Relaxed structures from a DFT study of an adatom of O on free-standing monolayer WS2 (2H) under 4% biaxial tension

They can include metastable forms and reference structures, such as a clean host or a free molecule. Learned potentials proposed many of the starting structures, and made any amorphous part.

A slab (OS72W36, charge -2), relaxed in r2SCAN+rVV10:
109
Lattice="19.7807 0 0 -9.8903 17.1306 0 0 0 19" pbc="T T F"
S 6.579 1.894 7.826
S 9.893 1.896 7.812
S 13.206 1.894 7.826
S 4.942 4.738 7.812
S 8.241 4.735 7.796
S 11.544 4.735 7.796
S 14.843 4.738 7.812
S -1.642 4.796 7.819
S 1.647 4.796 7.819
S -3.294 7.632 7.773
S 0.002 7.635 7.793
S 3.299 7.632 7.773
S 6.594 7.591 7.775
S 9.893 7.584 7.774
S 13.191 7.591 7.775
S 8.24 10.44 7.767
S 11.546 10.44 7.767
S -4.934 10.465 7.769
S -1.644 10.487 7.777
S 1.649 10.487 7.777
S 4.939 10.465 7.769
S -6.573 13.302 7.787
S -3.294 13.336 7.793
S 0.002 13.341 7.792
S 3.298 13.336 7.793
S 6.577 13.302 7.787
S 9.893 13.287 7.79
S -4.973 16.191 7.845
S -1.654 16.187 7.813
S 1.659 16.187 7.813
S 4.977 16.191 7.845
S 3.267 1.898 7.873
S 16.518 1.897 7.872
S -8.258 16.146 7.874
S 8.262 16.145 7.874
S 0.002 1.838 8.135
W 8.241 2.846 9.329
W 11.544 2.846 9.329
W 6.597 5.701 9.309
W 9.893 5.693 9.306
W 13.188 5.701 9.309
W -3.307 5.757 9.313
W 0.002 5.758 9.333
W 3.312 5.757 9.314
W 8.243 8.543 9.288
W 11.542 8.543 9.288
W -4.946 8.568 9.289
W -1.652 8.593 9.298
W 1.657 8.593 9.298
W 4.951 8.568 9.289
W -3.294 11.423 9.297
W 0.002 11.434 9.3
W 3.299 11.424 9.297
W 6.588 11.391 9.289
W 9.893 11.376 9.289
W 13.197 11.391 9.289
W 8.224 14.198 9.325
W 11.561 14.198 9.325
W -4.939 14.26 9.324
W -1.646 14.278 9.317
W 1.651 14.278 9.317
W 4.944 14.26 9.324
W -3.298 17.124 9.344
W 0.002 17.127 9.33
W 3.303 17.124 9.343
W 4.942 2.848 9.355
W 14.844 2.848 9.355
W -1.712 2.986 9.417
W 1.716 2.986 9.417
W -6.611 17.105 9.399
W 6.616 17.105 9.399
W 9.893 16.922 9.5
S 9.893 1.899 10.846
S 4.954 4.778 10.839
S 8.245 4.757 10.832
S 11.54 4.757 10.832
S 14.832 4.778 10.839
S 6.597 7.611 10.812
S 9.893 7.601 10.81
S 13.188 7.611 10.812
S -3.307 7.657 10.82
S 0.002 7.672 10.826
S 3.312 7.658 10.82
S 8.24 10.435 10.805
S 11.545 10.435 10.805
S -4.94 10.459 10.81
S -1.647 10.486 10.817
S 1.652 10.486 10.817
S 4.945 10.459 10.81
S 9.893 13.242 10.827
S -6.568 13.257 10.831
S -3.288 13.311 10.831
S 0.002 13.324 10.83
S 3.293 13.311 10.831
S 6.573 13.257 10.831
S -1.642 16.17 10.848
S 1.647 16.17 10.848
S 3.301 1.907 10.903
S 6.602 1.9 10.86
S 13.184 1.9 10.86
S 16.484 1.907 10.903
S -1.695 4.904 10.882
S 1.7 4.904 10.882
S -8.171 15.997 10.908
S 8.175 15.997 10.908
S -4.929 16.152 10.869
S 4.933 16.152 10.869
S 0.002 2.503 11.109
O 0.001 0.921 11.233

A slab (OS72W36, charge -2), relaxed in r2SCAN+rVV10:
109
Lattice="19.7807 0 0 -9.8903 17.1306 0 0 0 19" pbc="T T F"
S 0.005 1.927 7.296
S 3.299 1.904 7.311
S 6.595 1.902 7.311
S 9.89 1.902 7.312
S 13.185 1.904 7.311
S 16.48 1.927 7.296
S -1.648 4.765 7.312
S 1.651 4.765 7.31
S 4.946 4.759 7.311
S 8.242 4.758 7.312
S 11.539 4.758 7.312
S 14.834 4.765 7.311
S -3.296 7.616 7.314
S 0 7.616 7.313
S 3.296 7.613 7.313
S 6.594 7.612 7.312
S 9.891 7.612 7.312
S 13.188 7.613 7.313
S -4.942 10.467 7.314
S -1.648 10.468 7.315
S 1.646 10.467 7.314
S 4.941 10.463 7.311
S 8.242 10.466 7.311
S 11.544 10.463 7.311
S -6.586 13.319 7.313
S -3.294 13.321 7.314
S -0.002 13.321 7.314
S 3.291 13.319 7.313
S 6.575 13.307 7.296
S 9.91 13.307 7.296
S -8.218 16.169 7.296
S -4.937 16.176 7.31
S -1.648 16.177 7.313
S 1.642 16.176 7.311
S 4.923 16.17 7.296
S 8.243 16.178 7.345
W 0.048 0.027 8.806
W 6.596 -0.001 8.829
W 9.889 -0.001 8.829
W 16.438 0.026 8.807
W -1.648 2.858 8.824
W 1.648 2.862 8.824
W 4.947 2.855 8.827
W 8.242 2.854 8.828
W 11.538 2.855 8.827
W 14.837 2.861 8.824
W -3.298 5.713 8.829
W 0.002 5.713 8.829
W 3.298 5.711 8.829
W 6.594 5.709 8.828
W 9.891 5.709 8.828
W 13.187 5.711 8.829
W -4.944 8.565 8.831
W -1.648 8.565 8.831
W 1.648 8.565 8.831
W 4.945 8.563 8.829
W 8.242 8.563 8.828
W 11.54 8.563 8.829
W -6.59 11.416 8.83
W -3.295 11.419 8.832
W 0 11.419 8.831
W 3.295 11.416 8.83
W 6.587 11.417 8.824
W 9.898 11.417 8.824
W 8.243 14.221 8.807
W -8.238 14.273 8.824
W -4.941 14.274 8.829
W -1.648 14.274 8.831
W 1.645 14.274 8.83
W 4.942 14.273 8.824
W -6.587 17.125 8.824
W 3.292 17.125 8.824
S 8.244 16.179 10.224
S 0.003 1.906 10.341
S 3.297 1.902 10.34
S 6.594 1.903 10.345
S 9.891 1.903 10.345
S 13.188 1.902 10.34
S 16.482 1.906 10.341
S -1.648 4.759 10.343
S 1.65 4.76 10.346
S 4.946 4.757 10.345
S 8.242 4.758 10.345
S 11.538 4.757 10.345
S 14.835 4.76 10.346
S -3.296 7.614 10.348
S 0.001 7.614 10.348
S 3.298 7.612 10.347
S 6.595 7.612 10.345
S 9.89 7.612 10.345
S 13.187 7.612 10.347
S -4.944 10.467 10.348
S -1.648 10.468 10.349
S 1.648 10.467 10.348
S 4.944 10.466 10.346
S 8.242 10.468 10.341
S 11.541 10.466 10.346
S -6.592 13.322 10.343
S -3.296 13.322 10.348
S 0 13.322 10.348
S 3.296 13.322 10.344
S 6.592 13.319 10.341
S 9.893 13.32 10.341
S -8.237 16.179 10.341
S -4.942 16.178 10.346
S -1.648 16.178 10.347
S 1.646 16.178 10.346
S 4.942 16.178 10.341
O 8.246 16.182 11.704

A slab (OS72W36), relaxed in rev-vdW-DF2:
109
Lattice="19.801 0 0 -9.9005 17.1482 0 0 0 19" pbc="T T F"
S 0.005 1.93 7.275
S 3.303 1.907 7.29
S 6.602 1.905 7.29
S 9.899 1.905 7.291
S 13.198 1.907 7.29
S 16.496 1.93 7.275
S -1.65 4.77 7.292
S 1.652 4.771 7.289
S 4.951 4.764 7.29
S 8.25 4.763 7.291
S 11.55 4.764 7.291
S 14.849 4.771 7.29
S -3.3 7.624 7.293
S 0 7.624 7.293
S 3.299 7.622 7.292
S 6.6 7.62 7.29
S 9.901 7.62 7.29
S 13.202 7.622 7.292
S -4.948 10.478 7.293
S -1.65 10.479 7.294
S 1.648 10.478 7.292
S 4.945 10.474 7.289
S 8.251 10.477 7.29
S 11.556 10.474 7.289
S -6.595 13.334 7.292
S -3.298 13.336 7.293
S -0.002 13.336 7.293
S 3.295 13.334 7.292
S 6.582 13.321 7.275
S 9.919 13.321 7.275
S -8.227 16.188 7.274
S -4.943 16.194 7.289
S -1.65 16.194 7.292
S 1.643 16.194 7.289
S 4.927 16.188 7.275
S 8.251 16.196 7.321
W 0.046 0.026 8.801
W 6.602 0 8.825
W 9.899 0 8.825
W 16.456 0.026 8.801
W -1.65 2.86 8.82
W 1.649 2.866 8.82
W 4.952 2.859 8.823
W 8.251 2.858 8.824
W 11.549 2.859 8.823
W 14.852 2.866 8.82
W -3.302 5.719 8.826
W 0.002 5.719 8.826
W 3.301 5.717 8.825
W 6.6 5.716 8.824
W 9.901 5.716 8.824
W 13.2 5.717 8.825
W -4.949 8.574 8.827
W -1.65 8.574 8.827
W 1.649 8.575 8.827
W 4.95 8.573 8.825
W 8.25 8.572 8.823
W 11.551 8.573 8.825
W -6.598 11.429 8.825
W -3.3 11.432 8.827
W 0 11.432 8.827
W 3.298 11.429 8.825
W 6.593 11.429 8.82
W 9.908 11.429 8.82
W 8.251 14.238 8.801
W -8.249 14.289 8.82
W -4.946 14.29 8.825
W -1.65 14.289 8.827
W 1.646 14.29 8.825
W 4.949 14.289 8.82
W -6.594 17.144 8.82
W 3.294 17.143 8.82
S 8.251 16.196 10.237
S 0.004 1.908 10.354
S 3.301 1.906 10.353
S 6.601 1.906 10.358
S 9.9 1.906 10.358
S 13.2 1.906 10.353
S 16.497 1.908 10.354
S -1.65 4.763 10.356
S 1.652 4.766 10.359
S 4.951 4.763 10.358
S 8.25 4.763 10.357
S 11.55 4.763 10.358
S 14.85 4.766 10.359
S -3.3 7.622 10.361
S 0 7.622 10.361
S 3.301 7.621 10.359
S 6.601 7.621 10.358
S 9.9 7.621 10.358
S 13.2 7.621 10.359
S -4.95 10.479 10.36
S -1.65 10.479 10.36
S 1.649 10.479 10.36
S 4.949 10.477 10.358
S 8.251 10.479 10.353
S 11.552 10.477 10.359
S -6.6 13.338 10.356
S -3.3 13.337 10.36
S 0 13.337 10.36
S 3.3 13.338 10.356
S 6.601 13.333 10.354
S 9.901 13.333 10.353
S -8.246 16.198 10.354
S -4.947 16.195 10.358
S -1.65 16.196 10.359
S 1.647 16.195 10.359
S 4.947 16.198 10.354
O 8.253 16.196 11.726
